Relaxed structures from a DFT study of the aqueous cleavage of the Si-O bond of Si(CH3)(OH)2-OSiH3 (a cluster model of a low-k organosilicate) by two HF; 3 further explicit waters, its parts already together

They can include metastable forms and fragments. Learned potentials proposed many of the starting structures.

The reactants' complex (1 C, 2 F, 16 H, 6 O and 2 Si atoms, singlet), relaxed in B3LYP-D4 in a continuum of water:
27
pbc="F F F"
C 0.365 -3.514 0.014
Si 0.039 -1.712 0.189
O -1.298 -1.491 1.094
O 1.355 -0.928 0.869
O -0.126 -0.94 -1.241
Si 0.451 -0.66 -2.756
F -2.31 0.915 1.248
F -2.206 1.906 -0.839
O -0.451 2.161 2.618
O 0.379 2.526 -1.229
O 1.405 1.691 0.947
H 0.528 -3.98 0.999
H -0.49 -4.016 -0.466
H 1.261 -3.687 -0.602
H -1.694 -0.582 1.171
H 1.703 -1.264 1.711
H 1.805 -0.06 -2.689
H -0.479 0.26 -3.446
H 0.526 -1.942 -3.501
H 1.444 0.683 0.887
H -2.267 1.452 0.109
H -0.313 1.72 3.471
H -1.209 1.686 2.186
H 0.458 3.489 -1.32
H -0.588 2.346 -1.144
H 0.689 1.901 1.669
H 1.022 2.04 0.051

The products' complex (1 C, 2 F, 16 H, 6 O and 2 Si atoms, singlet), relaxed in B3LYP-D4 in a continuum of water:
27
pbc="F F F"
C 1.439 0.573 -2.817
Si -0.168 0.819 -1.969
O -0.779 -0.617 -1.472
O -0.075 1.905 -0.758
O 1.095 -0.032 1.968
Si 2.461 0.861 1.652
F -1.548 -3.089 1.363
F -1.221 1.431 -3.053
O 0.472 -2.192 0.433
O -2.749 -0.852 0.357
O -1.29 1.125 1.522
H 1.846 1.537 -3.159
H 1.321 -0.086 -3.692
H 2.166 0.115 -2.129
H -1.591 -0.656 -0.901
H -0.567 1.736 0.084
H 2.895 0.677 0.246
H 2.202 2.299 1.907
H 3.525 0.363 2.554
H -2.528 -1.717 0.766
H 0.772 -1.47 1.043
H 0.152 -1.704 -0.362
H -0.652 -2.724 0.976
H -3.701 -0.864 0.176
H -1.952 0.454 1.222
H 0.21 0.412 1.873
H -1.734 1.696 2.167

An intermediate (1 C, 2 F, 16 H, 6 O and 2 Si atoms, singlet), relaxed in B3LYP-D4 in a continuum of water:
27
pbc="F F F"
C 1.582 1.774 1.903
Si 0.003 1.043 1.224
O -0.741 -0.315 1.919
O -0.673 1.66 -0.215
O 0.922 -0.134 0.159
Si 1.418 -1.67 0.529
F -1.037 2.089 2.15
F 1.858 0.681 -1.888
O -2.396 -1.66 0.14
O -1.78 -0.062 -1.77
O 0.136 -0.945 -3.232
H 2.204 2.145 1.071
H 1.414 2.597 2.611
H 2.17 0.991 2.41
H -1.328 0.668 -1.209
H -1.279 2.401 -0.06
H 1.951 -1.742 1.911
H 2.504 -2.006 -0.425
H 0.331 -2.663 0.37
H -1.31 -0.097 2.673
H 0.864 -0.362 -2.922
H -3.316 -1.54 0.424
H -1.845 -1.246 0.85
H -2.074 -0.768 -1.084
H -1.055 -0.459 -2.38
H 1.454 0.368 -0.983
H 0.025 -0.748 -4.175

An intermediate (1 C, 2 F, 16 H, 6 O and 2 Si atoms, singlet), relaxed in B3LYP-D4 in a continuum of water:
27
pbc="F F F"
C 0.006 -0.493 -2.896
Si -0.953 -0.539 -1.305
O -0.86 -1.869 -0.284
O -1.51 0.901 -0.65
O 0.753 -0.051 -0.334
Si 1.924 -1.111 0.245
F 0.647 2.552 2.437
F -2.46 -0.981 -1.944
O 1.372 2.438 -0.159
O -1.312 1.28 2.026
O -1.251 -1.382 2.455
H 0.79 -1.267 -2.894
H 0.511 0.479 -3.007
H -0.641 -0.657 -3.769
H -1.509 -2.563 -0.477
H -2.416 1.122 -0.916
H 2.124 -2.193 -0.74
H 1.53 -1.664 1.557
H 3.159 -0.306 0.389
H 1.214 2.603 0.799
H -1.243 0.329 2.313
H 0.994 0.943 -0.318
H 2.319 2.595 -0.299
H -1.395 1.218 1.039
H -0.227 1.959 2.281
H -1.085 -1.625 1.515
H -0.481 -1.718 2.938

An intermediate (1 C, 2 F, 16 H, 6 O and 2 Si atoms, singlet), relaxed in B3LYP-D4 in a continuum of water:
27
pbc="F F F"
C -0.064 0.756 -2.68
Si 0.281 -0.433 -1.29
O -0.978 -1.014 -0.328
O 0.353 1.083 -0.077
O 1.834 -0.722 -0.768
Si 2.935 -1.924 -0.98
F 0.255 -1.858 -2.258
F -1.133 0.047 3.617
O 1.274 0.545 2.359
O -1.919 2.443 0.291
O -2.457 0.038 1.59
H -0.837 1.488 -2.396
H -0.386 0.241 -3.596
H 0.852 1.326 -2.909
H -1.92 -0.398 0.862
H 0.706 0.88 0.839
H 4.129 -1.567 -0.176
H 2.41 -3.229 -0.508
H 3.336 -2.048 -2.404
H -2.333 1.748 0.846
H -1.717 0.024 2.786
H 1.804 -0.267 2.338
H 0.484 0.321 2.895
H -1.821 3.211 0.875
H -1.317 -1.874 -0.62
H -0.475 1.631 0.04
H -3.294 -0.449 1.653
